Relaxed structures: Fm-3m NaBr(100) on R3m InSe(0001)

5 cells of NaBr(100) on 6 of InSe(0001), with [011] along [1-210]; the film is strained by +0.4% and −3.4% in the plane and +0.8% along its normal. The learned potential PET-MAD placed the film on the substrate, for up to three pairs of terminations. DFT then relaxed up to 6 Å on each side of the interface, with the rest of the substrate held and the rest of the film rigid, and the same atoms of each slab alone.

The interface (35 Br, 36 In, 35 Na and 36 Se atoms), relaxed in r2SCAN+rVV10:
142
Lattice="4.022 0 0 0 20.8989 0 0 0 57.6" pbc="T T F"
Se 0.005 0.006 7.072
Se 2.016 3.489 7.072
Se 0.005 6.972 7.072
Se 2.016 10.455 7.072
Se 0.005 13.938 7.072
Se 2.016 17.422 7.072
In 0.005 2.328 8.346
In 2.016 5.812 8.346
In 0.005 9.295 8.346
In 2.016 12.778 8.346
In 0.005 16.261 8.346
In 2.016 19.744 8.346
In 0 2.322 11.141
In 2.011 5.805 11.141
In 0 9.288 11.141
In 2.011 12.772 11.141
In 0 16.255 11.141
In 2.011 19.738 11.141
Se 0 0 12.412
Se 2.011 3.483 12.412
Se 0 6.966 12.412
Se 2.011 10.45 12.412
Se 0 13.933 12.412
Se 2.011 17.416 12.412
Se 0 2.322 15.516
Se 2.011 5.805 15.516
Se 0 9.288 15.516
Se 2.011 12.772 15.516
Se 0 16.255 15.516
Se 2.011 19.738 15.516
In 2.011 1.161 16.786
In 0 4.644 16.786
In 2.011 8.127 16.786
In 0 11.611 16.786
In 2.011 15.094 16.786
In 0 18.577 16.786
In 2.011 1.161 19.574
In 0 4.644 19.574
In 2.011 8.127 19.574
In 0 11.611 19.574
In 2.011 15.094 19.574
In 0 18.577 19.574
Se 0 2.322 20.844
Se 2.011 5.805 20.844
Se 0 9.288 20.844
Se 2.011 12.772 20.844
Se 0 16.255 20.844
Se 2.011 19.738 20.844
Se 2.011 1.161 23.948
Se 0 4.644 23.948
Se 2.011 8.127 23.948
Se 0 11.611 23.948
Se 2.011 15.094 23.948
Se 0 18.577 23.948
In 0.002 0 25.204
In 2.008 3.479 25.214
In 0.002 6.967 25.229
In 2.009 10.451 25.224
In 0.002 13.938 25.215
In 2.008 17.416 25.198
In 1.996 3.448 28.001
In 0.005 6.952 28.036
In 1.996 10.462 28.023
In 0.014 13.963 27.998
In 1.988 17.422 27.961
In 0.016 20.887 27.975
Se 3.992 18.567 29.224
Se 2.034 1.12 29.259
Se 4 4.607 29.274
Se 2.023 8.133 29.301
Se 4 11.648 29.274
Se 2.033 15.123 29.259
Br 0.709 1.941 32.636
Br 0.754 6.112 32.63
Br 0.76 10.245 32.64
Br 0.708 14.42 32.649
Na 2.751 4.028 32.722
Na 2.759 8.178 32.709
Na 2.752 12.332 32.727
Br 0.787 18.631 32.723
Na 2.754 20.74 32.748
Na 2.759 16.523 32.755
Na 0.74 1.924 35.625
Br 2.75 4.011 35.647
Na 0.742 6.099 35.623
Br 2.755 8.179 35.649
Na 0.742 10.261 35.624
Na 0.738 14.439 35.63
Br 2.749 12.35 35.65
Br 2.753 16.53 35.665
Na 0.744 18.632 35.653
Br 2.754 20.734 35.662
Br 0.741 1.913 38.611
Na 2.752 4.003 38.611
Br 0.741 6.093 38.611
Na 2.752 8.183 38.611
Br 0.741 10.272 38.611
Na 2.752 12.362 38.611
Br 0.741 14.452 38.611
Na 2.752 16.542 38.611
Br 0.741 18.632 38.611
Na 2.752 20.722 38.611
Na 0.741 1.913 41.578
Br 2.752 4.003 41.578
Na 0.741 6.093 41.578
Br 2.752 8.183 41.578
Na 0.741 10.272 41.578
Br 2.752 12.362 41.578
Na 0.741 14.452 41.578
Br 2.752 16.542 41.578
Na 0.741 18.632 41.578
Br 2.752 20.722 41.578
Br 0.741 1.913 44.546
Na 2.752 4.003 44.546
Br 0.741 6.093 44.546
Na 2.752 8.183 44.546
Br 0.741 10.272 44.546
Na 2.752 12.362 44.546
Br 0.741 14.452 44.546
Na 2.752 16.542 44.546
Br 0.741 18.632 44.546
Na 2.752 20.722 44.546
Na 0.748 1.915 47.534
Br 2.753 4 47.495
Na 0.748 6.095 47.534
Br 2.753 8.18 47.495
Na 0.748 10.274 47.534
Br 2.753 12.36 47.495
Na 0.748 14.454 47.534
Br 2.753 16.54 47.495
Na 0.748 18.634 47.534
Br 2.753 20.719 47.495
Na 2.755 4 50.408
Na 2.755 8.18 50.408
Na 2.755 12.36 50.408
Na 2.755 16.539 50.408
Na 2.755 20.719 50.408
Br 0.743 1.908 50.547
Br 0.743 6.088 50.547
Br 0.743 10.268 50.547
Br 0.743 14.448 50.547
Br 0.743 18.628 50.547

The strained slab of Fm-3m NaBr(100) alone (35 Br and 35 Na atoms), relaxed in r2SCAN+rVV10:
70
Lattice="4.022 0 0 0 20.8989 0 0 0 32" pbc="T T F"
Br 0.74 1.911 7.037
Br 0.742 6.091 7.035
Br 0.742 10.271 7.036
Br 0.743 14.451 7.038
Br 0.74 18.63 7.037
Na 2.752 4.001 7.178
Na 2.753 8.183 7.177
Na 2.754 12.363 7.177
Na 2.754 16.541 7.178
Na 2.752 20.721 7.178
Na 0.741 1.913 10.038
Na 0.739 6.094 10.034
Na 0.741 10.274 10.036
Na 0.741 14.452 10.039
Na 0.739 18.632 10.035
Br 2.749 4.003 10.082
Br 2.75 8.182 10.083
Br 2.752 12.362 10.081
Br 2.749 16.541 10.082
Br 2.752 20.721 10.082
Br 0.739 1.917 13.028
Na 2.75 4.007 13.028
Br 0.739 6.097 13.028
Na 2.75 8.187 13.028
Br 0.739 10.276 13.028
Na 2.75 12.366 13.028
Br 0.739 14.456 13.028
Na 2.75 16.546 13.028
Br 0.739 18.636 13.028
Na 2.75 20.726 13.028
Na 0.739 1.917 15.996
Br 2.75 4.007 15.996
Na 0.739 6.097 15.996
Br 2.75 8.187 15.996
Na 0.739 10.276 15.996
Br 2.75 12.366 15.996
Na 0.739 14.456 15.996
Br 2.75 16.546 15.996
Na 0.739 18.636 15.996
Br 2.75 20.726 15.996
Br 0.739 1.917 18.964
Na 2.75 4.007 18.964
Br 0.739 6.097 18.964
Na 2.75 8.187 18.964
Br 0.739 10.276 18.964
Na 2.75 12.366 18.964
Br 0.739 14.456 18.964
Na 2.75 16.546 18.964
Br 0.739 18.636 18.964
Na 2.75 20.726 18.964
Br 2.751 4.004 21.912
Br 2.751 8.184 21.912
Br 2.751 12.364 21.912
Br 2.751 16.544 21.912
Br 2.751 20.723 21.912
Na 0.746 1.919 21.952
Na 0.746 6.098 21.952
Na 0.746 10.278 21.952
Na 0.746 14.458 21.952
Na 0.746 18.638 21.952
Na 2.753 4.004 24.826
Na 2.753 8.184 24.826
Na 2.753 12.363 24.826
Na 2.753 16.543 24.826
Na 2.753 20.723 24.826
Br 0.741 1.912 24.965
Br 0.741 6.092 24.965
Br 0.741 10.272 24.965
Br 0.741 14.452 24.965
Br 0.741 18.631 24.965
